Relaxed structures from a DFT study of the aqueous cleavage of the Si-N bond of SiF3-N(SiH3)2 (a cluster model of silicon nitride) by F⁻; 3 further explicit waters

They can include metastable forms and fragments. Learned potentials proposed many of the starting structures.

The reactants' complex (4 F, 12 H, 1 N, 3 O and 3 Si atoms, charge -1, singlet), relaxed in B3LYP-D4 in a continuum of water:
23
pbc="F F F"
F -2.079 0.561 1.443
Si -1.596 1.545 0.288
F -2.577 1.339 -0.947
F -1.91 2.995 0.868
N 0 1.345 -0.183
Si 1.321 1.588 0.976
Si 0.465 1.024 -1.863
F 0.07 -2.371 0.508
O -2.132 -1.966 -0.786
O -0.089 -1.345 2.876
O 2.257 -2.133 -0.845
H 0.688 1.878 2.283
H 2.146 2.739 0.543
H 2.161 0.377 1.052
H 1.944 1.035 -1.874
H -0.062 2.089 -2.746
H -0.051 -0.288 -2.311
H -1.269 -2.11 -0.304
H -1.878 -1.556 -1.625
H -0.029 -1.731 1.956
H -0.773 -0.664 2.807
H 1.996 -2.131 -1.776
H 1.399 -2.22 -0.339

The products' complex (4 F, 12 H, 1 N, 3 O and 3 Si atoms, charge -1, singlet), relaxed in B3LYP-D4 in a continuum of water:
23
pbc="F F F"
F 2.497 1.931 2.108
Si 1.842 1.961 0.604
F 1.757 3.428 -0.126
F 3.381 1.736 -0.058
N -1.345 -0.386 0.221
Si -2.324 0.795 -0.595
Si -1.359 -0.777 1.914
F 0.315 2.239 1.297
O 2.185 -1.454 -1.679
O 1.313 0.582 -0.145
O -0.339 -2.577 -1.543
H -2.804 1.776 0.405
H -3.499 0.178 -1.268
H -1.528 1.494 -1.637
H 0.024 -1.003 2.405
H -1.97 0.353 2.651
H -2.139 -2.012 2.191
H 1.963 -0.648 -1.146
H 2.39 -1.122 -2.566
H -1.064 -1.18 -0.382
H 0.373 0.331 0.023
H 0.586 -2.237 -1.623
H -0.256 -3.408 -1.052

An intermediate (4 F, 12 H, 1 N, 3 O and 3 Si atoms, charge -1, singlet), relaxed in B3LYP-D4 in a continuum of water:
23
pbc="F F F"
F 1.844 -1.101 2.592
Si 0.758 -0.445 1.561
F 0.64 0.928 2.551
F -0.817 -0.786 1.902
N 1.252 0.491 0.188
Si 1.981 -0.296 -1.194
Si 1.087 2.233 0.228
F 0.806 -1.906 0.643
O -2.164 0.084 -1.591
O -2.945 0.927 0.941
O -1.36 -2.489 -0.969
H 1.003 -1.008 -2.051
H 3.048 -1.243 -0.791
H 2.615 0.76 -2.024
H 2.091 2.897 1.097
H -0.27 2.655 0.642
H 1.302 2.728 -1.156
H -2.687 0.68 0.023
H -1.373 0.559 -1.887
H -1.854 -0.836 -1.404
H -2.31 0.436 1.488
H -2.046 -2.907 -0.426
H -0.602 -2.363 -0.363

An intermediate (4 F, 12 H, 1 N, 3 O and 3 Si atoms, charge -1, singlet), relaxed in B3LYP-D4 in a continuum of water:
23
pbc="F F F"
F 2.482 -0.081 -0.276
Si 0.855 0.211 -0.667
F -0.814 0.576 -0.937
F 1.141 0.08 -2.323
N 0.431 -1.533 -0.378
Si -1.184 -2.067 -0.67
Si 1.695 -2.627 0.055
F 1.171 1.875 -0.685
O 0.539 0.532 1.245
O -2.114 2.877 -0.361
O -0.681 2.746 1.955
H -1.245 -3.542 -0.48
H -2.184 -1.488 0.269
H -1.667 -1.805 -2.053
H 2.347 -2.303 1.353
H 2.769 -2.754 -0.967
H 1.114 -3.989 0.215
H -0.064 3.49 2.04
H 0.05 -0.192 1.666
H -1.859 3.582 -0.976
H -1.652 2.074 -0.687
H -1.222 2.943 1.148
H 0.091 1.397 1.515

An intermediate (4 F, 12 H, 1 N, 3 O and 3 Si atoms, charge -1, singlet), relaxed in B3LYP-D4 in a continuum of water:
23
pbc="F F F"
F 0.067 2.862 1.872
Si -0.243 1.494 0.928
F -0.924 2.43 -0.33
F -1.797 1.349 1.631
N -0.766 -0.161 -0.165
Si -2.157 -1.059 0.533
Si -0.901 0.146 -1.927
F 0.379 0.429 2.083
O 1.267 -2.25 0.121
O 3.206 -0.336 0.215
O 1.311 1.516 0.151
H -1.931 -1.353 1.959
H -2.224 -2.349 -0.204
H -3.412 -0.328 0.28
H -0.852 -1.178 -2.596
H 0.223 0.964 -2.413
H -2.21 0.768 -2.208
H 0.037 -0.817 -0.053
H 1.344 -2.725 -0.719
H 2.051 -1.645 0.148
H 3.649 -0.276 1.074
H 1.36 2.125 -0.597
H 2.524 0.395 0.218

A reactant or product on its own (3 F, 6 H, 1 N and 3 Si atoms, singlet), relaxed in B3LYP-D4 in a continuum of water:
13
pbc="F F F"
F -1.927 -1.935 0.408
Si -1.65 -0.385 0.175
F -2.467 0.034 -1.125
F -2.358 0.335 1.406
N -0.03 0 -0.006
Si 1.137 -0.373 1.275
Si 0.601 0.782 -1.466
H 1.771 0.876 1.752
H 2.174 -1.291 0.753
H 0.373 -1.018 2.368
H 2.046 0.982 -1.212
H 0.401 -0.089 -2.646
H -0.073 2.082 -1.682
